Relaxed structures: ZrNi5Si

One point defect at a time was put into ZrNi5Si: Ni-on-Si antisite; Si interstitial. The perfect cell has 28 atoms. Its lattice was held, and the atoms relaxed.

ZrNi5Si (P4/mmm), relaxed in r2SCAN:
{"group": "P4/mmm", "cell": {"a": 3.714, "c": 6.367}, "sites": [["Ni", "1c", 0.5, 0.5, 0], ["Ni", "4i", 0, 0.5, 0.2924], ["Si", "1d", 0.5, 0.5, 0.5], ["Zr", "1a", 0, 0, 0]]}

ZrNi5Si (P4/mmm), relaxed in PBEsol:
{"group": "P4/mmm", "cell": {"a": 3.701, "c": 6.336}, "sites": [["Ni", "1c", 0.5, 0.5, 0], ["Ni", "4i", 0, 0.5, 0.2916], ["Si", "1d", 0.5, 0.5, 0.5], ["Zr", "1a", 0, 0, 0]]}

A neutral Ni-on-Si antisite in ZrNi5Si (P4/mmm), 28-atom cell, relaxed in r2SCAN:
{"group": "I4/mmm", "cell": {"a": 7.428, "c": 12.733}, "sites": [["Ni", "2b", 0, 0, 0.5], ["Ni", "4d", 0, 0.5, 0.25], ["Ni", "4e", 0, 0, 0.2516], ["Ni", "16n", 0, 0.2495, 0.1028], ["Ni", "16n", 0, 0.2537, 0.3953], ["Si", "2a", 0, 0, 0], ["Si", "4c", 0, 0.5, 0], ["Zr", "8f", 0.25, 0.25, 0.25]]}

A neutral Ni-on-Si antisite in ZrNi5Si (P4/mmm), 28-atom cell, relaxed in PBEsol:
{"group": "I4/mmm", "cell": {"a": 7.403, "c": 12.672}, "sites": [["Ni", "2b", 0, 0, 0.5], ["Ni", "4d", 0, 0.5, 0.25], ["Ni", "4e", 0, 0, 0.2515], ["Ni", "16n", 0, 0.2496, 0.1033], ["Ni", "16n", 0, 0.2534, 0.3948], ["Si", "2a", 0, 0, 0], ["Si", "4c", 0, 0.5, 0], ["Zr", "8f", 0.25, 0.25, 0.25]]}

A neutral Si interstitial in ZrNi5Si (P4/mmm), 28-atom cell, relaxed in r2SCAN:
{"group": "I4/mmm", "cell": {"a": 7.428, "c": 12.733}, "sites": [["Ni", "8f", 0.25, 0.25, 0.25], ["Ni", "16n", 0, 0.2473, 0.3943], ["Ni", "16n", 0, 0.2599, 0.1022], ["Si", "2a", 0, 0, 0], ["Si", "8h", 0.245, 0.245, 0.5], ["Zr", "4d", 0, 0.5, 0.25], ["Zr", "4e", 0, 0, 0.2459]]}

A neutral Si interstitial in ZrNi5Si (P4/mmm), 28-atom cell, relaxed in PBEsol:
{"group": "I4/mmm", "cell": {"a": 7.403, "c": 12.672}, "sites": [["Ni", "8f", 0.25, 0.25, 0.25], ["Ni", "16n", 0, 0.2468, 0.3936], ["Ni", "16n", 0, 0.2608, 0.1025], ["Si", "2a", 0, 0, 0], ["Si", "8h", 0.2444, 0.2444, 0.5], ["Zr", "4d", 0, 0.5, 0.25], ["Zr", "4e", 0, 0, 0.2454]]}
